Relaxed structures: Pm-3n W(111) on R-3m MoB2(01-12)

2 cells of W(111) on 4 of MoB2(01-12), with [10-1] along [01-1-1]; the film is strained by +0.8% and −2.4% in the plane and +0.9% along its normal. The learned potential PET-MAD placed the film on the substrate, for up to three pairs of terminations. DFT then relaxed up to 6 Å on each side of the interface, with the rest of the substrate held and the rest of the film rigid, and the same atoms of each slab alone.

The interface (B80Mo40W64), relaxed in r2SCAN+rVV10:
184
Lattice="0 7.1818 0 -12.0379 0 0 0 0 38.4" pbc="T T F"
Mo -10.536 2.584 7.561
Mo -7.527 2.584 7.561
Mo -4.517 2.584 7.561
Mo -1.508 2.584 7.561
B -9.029 4.209 7.817
B -6.019 4.209 7.817
B -3.01 4.209 7.817
B 0 4.209 7.817
B -10.536 0.439 8.284
B -7.526 0.439 8.284
B -4.517 0.439 8.284
B -1.507 0.439 8.284
B -9.031 1.176 8.544
B -6.021 1.176 8.544
B -3.012 1.176 8.544
B -0.002 1.176 8.544
B -10.534 4.58 8.501
B -7.524 4.58 8.501
B -4.515 4.58 8.501
B -1.506 4.58 8.501
Mo -9.028 6.177 9.182
Mo -6.018 6.177 9.182
Mo -3.009 6.177 9.182
Mo 0.001 6.177 9.182
Mo -9.03 3.131 9.928
Mo -6.02 3.131 9.928
Mo -3.011 3.131 9.928
Mo -0.001 3.131 9.928
B -10.534 4.821 10.344
B -7.525 4.821 10.344
B -4.515 4.821 10.344
B -1.506 4.821 10.344
B -9.029 0.981 10.482
B -6.019 0.981 10.482
B -3.01 0.981 10.482
B 0 0.981 10.482
B -10.535 1.801 11.139
B -7.525 1.801 11.139
B -4.516 1.801 11.139
B -1.507 1.801 11.139
B -9.029 5.077 11.197
B -6.019 5.077 11.197
B -3.01 5.077 11.197
B 0 5.077 11.197
Mo -10.533 6.81 11.658
Mo -7.523 6.81 11.658
Mo -4.513 6.81 11.658
Mo -1.504 6.81 11.658
Mo -10.533 3.754 12.437
Mo -7.524 3.754 12.437
Mo -4.514 3.754 12.437
Mo -1.505 3.754 12.437
B -9.028 5.476 12.903
B -6.019 5.476 12.903
B -3.01 5.476 12.903
B 0 5.476 12.903
B -10.533 1.607 12.972
B -7.524 1.607 12.972
B -4.514 1.607 12.972
B -1.505 1.607 12.972
B -9.028 2.422 13.665
B -6.019 2.422 13.665
B -3.01 2.422 13.665
B 0 2.422 13.665
B -10.533 5.735 13.734
B -7.524 5.735 13.734
B -4.514 5.735 13.734
B -1.505 5.735 13.734
Mo -9.028 0.275 14.2
Mo -6.019 0.275 14.2
Mo -3.01 0.275 14.2
Mo 0 0.275 14.2
Mo -12.018 4.396 14.968
Mo -9.04 4.394 14.979
Mo -6.026 4.397 14.969
Mo -3.012 4.376 14.951
B -10.523 6.138 15.445
B -7.543 6.138 15.433
B -4.524 6.109 15.412
B -1.491 6.122 15.409
B -12.019 2.239 15.501
B -9.031 2.248 15.512
B -6.03 2.245 15.504
B -3.004 2.23 15.48
B -1.498 3.021 16.144
B -4.509 3.035 16.174
B -10.526 3.064 16.206
B -7.532 3.071 16.22
B -3.012 6.348 16.231
B -6.041 6.388 16.242
B -12.013 6.364 16.286
B -9.031 6.4 16.306
Mo -4.535 0.89 16.68
Mo -1.481 0.876 16.677
Mo -10.508 0.921 16.771
Mo -7.548 0.931 16.77
Mo -4.547 5.002 17.424
Mo -1.506 5.008 17.393
Mo -7.562 5.054 17.485
Mo -10.505 5.067 17.566
B -6.042 6.837 17.918
B -4.505 2.864 18.049
B -1.485 2.855 17.968
B -3.018 6.594 17.952
B -12.028 6.709 18.036
B -10.481 2.876 18.067
B -7.529 2.892 18.113
B -9.055 6.794 18.08
B -11.99 3.654 18.595
B -2.972 3.596 18.675
B -5.97 3.696 18.684
B -8.995 3.784 18.778
B -4.514 6.915 18.776
Mo -2.976 1.383 18.934
B -1.524 6.719 18.88
B -7.536 7.07 18.889
B -10.587 7.006 18.993
Mo -0.087 1.493 19.132
Mo -5.978 1.53 19.345
Mo -9.028 1.558 19.251
W -6.091 5.671 19.783
W -1.251 4.548 20.128
W -9.015 5.895 20.296
W -10.527 3.505 20.518
W -7.393 3.529 20.611
W -1.389 0.069 21.011
W -3.061 2.703 21.048
W -4.203 7.031 21.037
W -10.813 0.714 21.343
W -4.889 4.375 21.645
W -8.319 1.647 22.093
W -0.869 2.619 22.249
W -11.426 5.271 22.153
W -7 6.221 22.227
W -5.459 1.655 22.303
W -2.393 5.326 22.406
W -8.915 4.353 22.836
W -2.884 0.832 23.143
W -10.857 2.561 23.617
W -9.411 7.056 23.632
W -6.447 3.498 23.7
W -0.305 7.091 23.711
W -3.419 3.512 23.811
W -4.945 6.187 23.756
W -6.933 0.798 24.472
W -0.828 4.386 24.452
W -10.368 5.269 25.147
W -4.414 1.689 25.218
W -1.341 1.712 25.202
W -8.886 2.58 25.157
W -7.421 5.28 25.174
W -2.878 6.185 25.223
W -10.896 0.799 25.92
W -4.877 4.39 25.92
W -6.873 2.603 26.669
W -11.385 3.495 26.672
W -2.366 3.49 26.668
W -0.854 6.194 26.669
W -8.385 7.082 26.668
W -5.366 7.086 26.672
W -2.855 0.794 27.39
W -8.873 4.385 27.39
W -0.329 1.649 28.102
W -9.417 1.705 28.124
W -4.816 2.609 28.105
W -6.347 5.24 28.102
W -3.398 5.296 28.124
W -10.835 6.2 28.105
W -6.867 0.797 28.769
W -0.848 4.388 28.769
W -2.775 2.539 29.623
W -7.42 3.463 29.596
W -10.373 3.58 29.605
W -8.794 6.13 29.623
W -1.401 7.054 29.596
W -4.354 7.171 29.605
W -10.823 0.76 30.345
W -4.804 4.351 30.345
W -8.314 1.407 30.875
W -5.581 1.867 30.874
W -0.527 2.682 30.852
W -2.295 4.998 30.875
W -11.6 5.458 30.874
W -6.546 6.273 30.852

The strained slab of Pm-3n W(111) alone (W64), relaxed in r2SCAN+rVV10:
64
Lattice="0 7.1818 0 -12.0379 0 0 0 0 24" pbc="T T F"
W -6.924 0.773 6.706
W -0.904 4.364 6.706
W -1.416 0.084 7.329
W -3.141 2.515 7.288
W -10.302 3.329 7.282
W -7.436 3.676 7.329
W -9.16 6.108 7.288
W -4.284 6.918 7.282
W -10.944 0.803 7.886
W -4.926 4.393 7.886
W -5.385 1.627 8.602
W -8.388 1.692 8.59
W -0.956 2.599 8.587
W -11.404 5.219 8.602
W -2.369 5.284 8.591
W -6.975 6.19 8.588
W -2.9 0.774 9.442
W -8.918 4.365 9.442
W -10.94 2.556 10.104
W -6.387 3.462 10.105
W -3.4 3.495 10.112
W -4.921 6.147 10.104
W -9.419 7.086 10.113
W -0.368 7.053 10.105
W -6.902 0.776 10.847
W -0.883 4.367 10.846
W -4.387 1.665 11.572
W -1.381 1.69 11.585
W -8.891 2.562 11.576
W -10.406 5.256 11.572
W -7.4 5.281 11.585
W -2.872 6.154 11.576
W -10.905 0.783 12.31
W -4.886 4.374 12.31
W -6.883 2.587 13.059
W -11.394 3.48 13.062
W -2.376 3.475 13.057
W -0.864 6.178 13.059
W -8.395 7.066 13.057
W -5.375 7.071 13.062
W -2.864 0.778 13.78
W -8.883 4.369 13.78
W -0.338 1.633 14.492
W -9.426 1.69 14.514
W -4.825 2.594 14.495
W -6.357 5.224 14.492
W -3.407 5.28 14.514
W -10.844 6.185 14.495
W -6.876 0.782 15.159
W -0.857 4.373 15.159
W -2.784 2.523 16.013
W -7.429 3.448 15.986
W -10.383 3.564 15.995
W -8.803 6.114 16.013
W -1.41 7.039 15.986
W -4.364 7.155 15.995
W -10.833 0.744 16.735
W -4.814 4.335 16.735
W -0.537 2.666 17.242
W -6.556 6.257 17.242
W -8.323 1.391 17.265
W -5.59 1.852 17.264
W -2.304 4.982 17.265
W -11.609 5.443 17.264

The interface (B80Mo40W64), relaxed in r2SCAN+rVV10:
184
Lattice="0 7.1818 0 -12.0379 0 0 0 0 38.4" pbc="T T F"
Mo -10.536 2.584 7.374
Mo -7.527 2.584 7.374
Mo -4.517 2.584 7.374
Mo -1.508 2.584 7.374
B -9.029 4.209 7.63
B -6.019 4.209 7.63
B -3.01 4.209 7.63
B 0 4.209 7.63
B -10.536 0.439 8.097
B -7.526 0.439 8.097
B -4.517 0.439 8.097
B -1.507 0.439 8.097
B -10.534 4.58 8.314
B -7.524 4.58 8.314
B -4.515 4.58 8.314
B -1.506 4.58 8.314
B -9.031 1.176 8.357
B -6.021 1.176 8.357
B -3.012 1.176 8.357
B -0.002 1.176 8.357
Mo -9.028 6.177 8.995
Mo -6.018 6.177 8.995
Mo -3.009 6.177 8.995
Mo 0.001 6.177 8.995
Mo -9.03 3.131 9.741
Mo -6.02 3.131 9.741
Mo -3.011 3.131 9.741
Mo -0.001 3.131 9.741
B -10.534 4.821 10.157
B -7.525 4.821 10.157
B -4.515 4.821 10.157
B -1.506 4.821 10.157
B -9.029 0.981 10.295
B -6.019 0.981 10.295
B -3.01 0.981 10.295
B 0 0.981 10.295
B -10.535 1.801 10.952
B -7.525 1.801 10.952
B -4.516 1.801 10.952
B -1.507 1.801 10.952
B -9.029 5.077 11.01
B -6.019 5.077 11.01
B -3.01 5.077 11.01
B 0 5.077 11.01
Mo -10.533 6.81 11.471
Mo -7.523 6.81 11.471
Mo -4.513 6.81 11.471
Mo -1.504 6.81 11.471
Mo -10.533 3.754 12.25
Mo -7.524 3.754 12.25
Mo -4.514 3.754 12.25
Mo -1.505 3.754 12.25
B -9.028 5.476 12.716
B -6.019 5.476 12.716
B -3.01 5.476 12.716
B 0 5.476 12.716
B -10.533 1.607 12.786
B -7.524 1.607 12.786
B -4.514 1.607 12.786
B -1.505 1.607 12.786
B -9.028 2.422 13.478
B -6.019 2.422 13.478
B -3.01 2.422 13.478
B 0 2.422 13.478
B -10.533 5.735 13.547
B -7.524 5.735 13.547
B -4.514 5.735 13.547
B -1.505 5.735 13.547
Mo -9.028 0.275 14.013
Mo -6.019 0.275 14.013
Mo -3.01 0.275 14.013
Mo 0 0.275 14.013
Mo -9.018 4.393 14.779
Mo -6.02 4.403 14.805
Mo -3.018 4.391 14.787
Mo -0.008 4.384 14.778
B -10.523 6.11 15.225
B -4.525 6.135 15.249
B -1.522 6.107 15.231
B -9.018 2.243 15.312
B -6.008 2.241 15.328
B -3.025 2.234 15.311
B -0.003 2.23 15.301
B -7.51 6.133 15.254
B -10.535 3.043 15.964
B -1.517 3.022 15.961
B -7.519 3.061 16.001
B -4.503 3.059 16.029
B -9.001 6.368 16.083
B -6.016 6.383 16.123
B -3.035 6.366 16.086
B -0.011 6.351 16.053
Mo -10.51 0.885 16.457
Mo -1.539 0.868 16.494
Mo -7.49 0.913 16.553
Mo -4.528 0.906 16.575
Mo -10.524 5.05 17.223
Mo -1.529 5.004 17.289
Mo -4.521 5.065 17.347
Mo -7.529 5.067 17.394
B -1.535 2.825 17.787
B -7.471 2.869 17.84
B -10.541 2.951 17.83
B -0.015 6.585 17.805
B -9.029 6.705 17.834
B -3.039 6.712 17.843
B -4.49 2.885 17.889
B -6.013 6.773 17.886
B -9.031 3.694 18.439
B -0.074 3.646 18.479
B -2.934 3.682 18.492
B -5.992 3.78 18.506
B -10.554 6.927 18.522
B -1.535 6.881 18.579
Mo -12.027 1.449 18.666
B -7.571 7.03 18.741
B -4.473 6.965 18.764
Mo -9.094 1.544 18.857
Mo -5.976 1.552 18.991
Mo -2.966 1.459 19.098
W -6.068 5.836 20.037
W -7.476 3.455 20.23
W -4.37 3.673 20.201
W -1.855 4.515 20.496
W -10.326 0.139 20.701
W -1.063 7.068 20.7
W -0.067 2.744 20.793
W -7.741 0.701 21.024
W -3.894 6.255 21.595
W -5.27 1.748 21.701
W -2.368 1.744 21.845
W -9.815 2.641 21.828
W -8.362 5.266 21.824
W -11.301 5.306 21.884
W -5.842 4.412 22.46
W -11.826 0.86 22.754
W -7.789 2.595 23.233
W -3.32 3.639 23.162
W -1.868 6.151 23.177
W -6.267 7.111 23.2
W -0.411 3.598 23.294
W -9.256 7.119 23.329
W -3.797 0.838 23.971
W -9.832 4.421 24.012
W -5.78 2.618 24.713
W -7.287 5.308 24.704
W -4.315 5.343 24.717
W -10.291 1.745 24.775
W -1.333 1.752 24.767
W -11.861 6.217 24.765
W -7.771 0.83 25.473
W -1.819 4.444 25.473
W -3.786 2.65 26.21
W -11.322 3.542 26.204
W -8.306 3.542 26.214
W -9.805 6.241 26.21
W -5.303 7.133 26.204
W -2.288 7.133 26.214
W -11.811 0.841 26.925
W -5.792 4.432 26.925
W -9.288 1.716 27.652
W -6.313 1.745 27.671
W -1.75 2.645 27.663
W -3.269 5.306 27.652
W -0.294 5.336 27.671
W -7.769 6.236 27.663
W -3.785 0.848 28.336
W -9.803 4.439 28.336
W -1.285 0.001 29.162
W -11.733 2.596 29.175
W -4.314 3.52 29.168
W -7.304 3.592 29.162
W -5.714 6.187 29.175
W -10.333 7.111 29.168
W -7.758 0.83 29.883
W -1.739 4.42 29.883
W -5.176 1.521 30.478
W -2.394 1.868 30.491
W -9.574 2.699 30.503
W -11.195 5.112 30.478
W -8.413 5.459 30.491
W -3.555 6.29 30.503
W -11.786 0.842 31.047
W -5.767 4.433 31.047

The strained slab of Pm-3n W(111) alone (W64), relaxed in r2SCAN+rVV10:
64
Lattice="0 7.1818 0 -12.0379 0 0 0 0 24" pbc="T T F"
W -10.419 0.21 6.729
W -0.155 2.461 6.732
W -7.133 3.272 6.743
W -4.384 3.803 6.736
W -6.181 6.067 6.736
W -1.124 6.861 6.741
W -7.91 0.792 7.301
W -1.88 4.381 7.302
W -2.361 1.589 7.976
W -5.292 1.702 7.985
W -9.948 2.625 7.974
W -8.38 5.179 7.976
W -11.308 5.291 7.989
W -3.93 6.211 7.969
W -11.888 0.774 8.835
W -5.869 4.366 8.834
W -7.907 2.546 9.498
W -3.321 3.446 9.482
W -0.348 3.512 9.483
W -1.888 6.135 9.494
W -9.339 7.036 9.482
W -6.369 7.104 9.479
W -3.846 0.774 10.214
W -9.865 4.366 10.22
W -10.358 1.676 10.952
W -1.336 1.678 10.952
W -5.853 2.552 10.961
W -7.355 5.27 10.952
W -4.34 5.269 10.952
W -11.873 6.142 10.961
W -7.853 0.771 11.696
W -1.835 4.362 11.695
W -3.829 2.583 12.434
W -11.365 3.475 12.428
W -8.35 3.475 12.438
W -9.848 6.174 12.434
W -5.346 7.066 12.428
W -2.331 7.066 12.438
W -11.854 0.774 13.149
W -5.835 4.365 13.149
W -9.331 1.649 13.877
W -6.356 1.678 13.895
W -1.793 2.578 13.887
W -3.312 5.239 13.877
W -0.337 5.269 13.895
W -7.812 6.168 13.887
W -3.828 0.781 14.56
W -9.847 4.372 14.56
W -11.776 2.529 15.399
W -7.347 3.525 15.387
W -4.357 3.453 15.392
W -5.757 6.12 15.399
W -10.376 7.044 15.392
W -1.328 7.116 15.387
W -7.801 0.763 16.107
W -1.782 4.354 16.107
W -5.219 1.454 16.702
W -2.437 1.801 16.715
W -9.617 2.632 16.728
W -11.238 5.045 16.702
W -8.456 5.392 16.715
W -3.598 6.223 16.728
W -11.829 0.775 17.272
W -5.81 4.366 17.272
